Relaxed crystal structures

Mg3Al2N4 (P-3m1), relaxed in HSE06:
{"group": "P-3m1", "cell": {"a": 3.273, "c": 10.685}, "sites": [["Mg", "1a", 0, 0, 0], ["Mg", "2d", "1/3", "2/3", 0.4114], ["Al", "2d", "2/3", "1/3", 0.2057], ["N", "2d", "1/3", "2/3", 0.1306], ["N", "2d", "2/3", "1/3", 0.3726]]}

MgBe2Al2N4 (P-3m1), relaxed in HSE06:
{"group": "P-3m1", "cell": {"a": 2.99, "c": 10.223}, "sites": [["Mg", "1a", 0, 0, 0], ["Be", "2d", "1/3", "2/3", 0.4334], ["Al", "2d", "2/3", "1/3", 0.2209], ["N", "2d", "1/3", "2/3", 0.137], ["N", "2d", "2/3", "1/3", 0.3955]]}

Mg3Be2O2N2 (R-3m), relaxed in HSE06:
{"group": "R-3m", "cell": {"a": 2.949, "c": 29.722}, "sites": [["Mg", "3a", 0, 0, 0], ["Mg", "6c", 0, 0, 0.4153], ["Be", "6c", 0, 0, 0.1882], ["N", "6c", 0, 0, 0.1289], ["O", "6c", 0, 0, 0.2924]]}

Mg3Be2N3F (P21/m), relaxed in HSE06:
{"group": "P2_1/m", "cell": {"a": 5.173, "b": 3.041, "c": 10.282, "beta": 98.14}, "sites": [["Mg", "2e", 0.2039, 0.25, 0.9852], ["Mg", "2e", 0.6948, 0.25, 0.2607], ["Mg", "2e", 0.1516, 0.75, 0.2464], ["Be", "2e", 0.0713, 0.25, 0.4384], ["Be", "2e", 0.5599, 0.75, 0.437], ["N", "2e", 0.3887, 0.25, 0.3878], ["N", "2e", 0.8815, 0.75, 0.3933], ["N", "2e", 0.9607, 0.25, 0.1309], ["F", "2e", 0.4672, 0.75, 0.1212]]}

Mg9Be6O4N7F (P1), relaxed in HSE06:
{"group": "P1", "cell": {"a": 5.14, "b": 5.14, "c": 10.126, "alpha": 85.15, "beta": 99.75, "gamma": 120}, "sites": [["Mg", "1a", 0, 0, 0], ["Mg", "1a", 0.3616, 0.6559, -0.0001], ["Mg", "1a", 0.6559, 0.2944, 0], ["N", "1a", 0.7144, -0.0166, 0.1258], ["F", "1a", 0.0474, 0.6501, 0.1246], ["O", "1a", 0.3811, 0.3168, 0.1257], ["Mg", "1a", 0.4465, 0.0013, 0.2518], ["Mg", "1a", 0.7386, 0.6558, 0.2519], ["Mg", "1a", 0.0841, 0.2933, 0.2518], ["N", "1a", 0.1388, -0.0185, 0.3921], ["N", "1a", 0.4656, 0.6476, 0.3921], ["N", "1a", 0.8051, 0.3212, 0.3921], ["Be", "1a", 0.8195, -0.0163, 0.4415], ["Be", "1a", 0.1522, 0.6502, 0.4379], ["Be", "1a", 0.486, 0.3164, 0.4413], ["Be", "1a", 0.1956, -0.0189, 0.568], ["Be", "1a", 0.5262, 0.649, 0.568], ["Be", "1a", 0.8638, 0.3203, 0.568], ["N", "1a", 0.8775, -0.0164, 0.6156], ["N", "1a", 0.2119, 0.6504, 0.6169], ["N", "1a", 0.5445, 0.3164, 0.6165], ["Mg", "1a", 0.591, -0.0165, 0.7551], ["Mg", "1a", 0.925, 0.6501, 0.7576], ["Mg", "1a", 0.2576, 0.3167, 0.7554], ["O", "1a", 0.2904, -0.0198, 0.8781], ["O", "1a", 0.6355, 0.6456, 0.8781], ["O", "1a", 0.9697, 0.3245, 0.8781]]}

Ca3Mg2O2N2 (R-3m), relaxed in HSE06:
{"group": "R-3m", "cell": {"a": 3.469, "c": 34.741}, "sites": [["Ca", "3a", 0, 0, 0], ["Ca", "6c", 0, 0, 0.412], ["Mg", "6c", 0, 0, 0.1914], ["N", "6c", 0, 0, 0.1255], ["O", "6c", 0, 0, 0.2939]]}

Ca2Mg2(CN2)N2 (R-3m), relaxed in HSE06:
{"group": "R-3m", "cell": {"a": 3.575, "c": 33.026}, "sites": [["C", "3a", 0, 0, 0], ["Ca", "6c", 0, 0, 0.4087], ["Mg", "6c", 0, 0, 0.1414], ["N", "6c", 0, 0, 0.209], ["N", "6c", 0, 0, 0.037]]}

SrMg2Al2N4 (P4/m), relaxed in HSE06:
{"group": "P4/m", "cell": {"a": 8.169, "c": 3.304}, "sites": [["Sr", "1a", 0, 0, 0], ["Sr", "1d", 0.5, 0.5, 0.5], ["Al", "4j", 0.211, 0.352, 0], ["Mg", "4k", 0.3435, 0.1219, 0.5], ["N", "4j", 0.4225, 0.2463, 0], ["N", "4k", 0.1183, 0.27, 0.5]]}

SrMgBeAl2N4 (P2/m), relaxed in HSE06:
{"group": "P2/m", "cell": {"a": 8.08, "b": 3.215, "c": 7.681, "beta": 91.29}, "sites": [["Sr", "1a", 0, 0, 0], ["Sr", "1h", 0.5, 0.5, 0.5], ["Al", "2m", 0.21, 0, 0.3485], ["Al", "2m", 0.6337, 0, 0.1762], ["Be", "2n", 0.3212, 0.5, 0.1238], ["Mg", "2n", 0.8683, 0.5, 0.3358], ["N", "2m", 0.4033, 0, 0.2096], ["N", "2m", 0.7382, 0, 0.4141], ["N", "2n", 0.1136, 0.5, 0.2676], ["N", "2n", 0.7282, 0.5, 0.0907]]}

Ca2Mg2(CN2)N2 (P63/mmc), relaxed in HSE06:
{"group": "P6_3/mmc", "cell": {"a": 3.575, "c": 22.026}, "sites": [["C", "2c", "1/3", "2/3", 0.25], ["Ca", "4e", 0, 0, 0.1369], ["Mg", "4f", "1/3", "2/3", 0.0379], ["N", "4f", "2/3", "1/3", 0.0635], ["N", "4f", "1/3", "2/3", 0.1946]]}

Ca2Mg2(CN2)N2 (Pnma), relaxed in HSE06:
{"group": "Pnma", "cell": {"a": 14.048, "b": 3.461, "c": 10.345}, "sites": [["Mg", "4c", 0.1694, 0.25, 0.0878], ["Ca", "4c", 0.0943, 0.25, 0.5614], ["Mg", "4c", 0.4159, 0.25, 0.8048], ["Ca", "4c", 0.4584, 0.25, 0.3617], ["N", "4c", 0.5128, 0.25, 0.1428], ["N", "4c", 0.4061, 0.25, 0.6006], ["C", "4c", 0.7298, 0.25, 0.6312], ["N", "4c", 0.7908, 0.25, 0.5445], ["N", "4c", 0.667, 0.25, 0.7116]]}
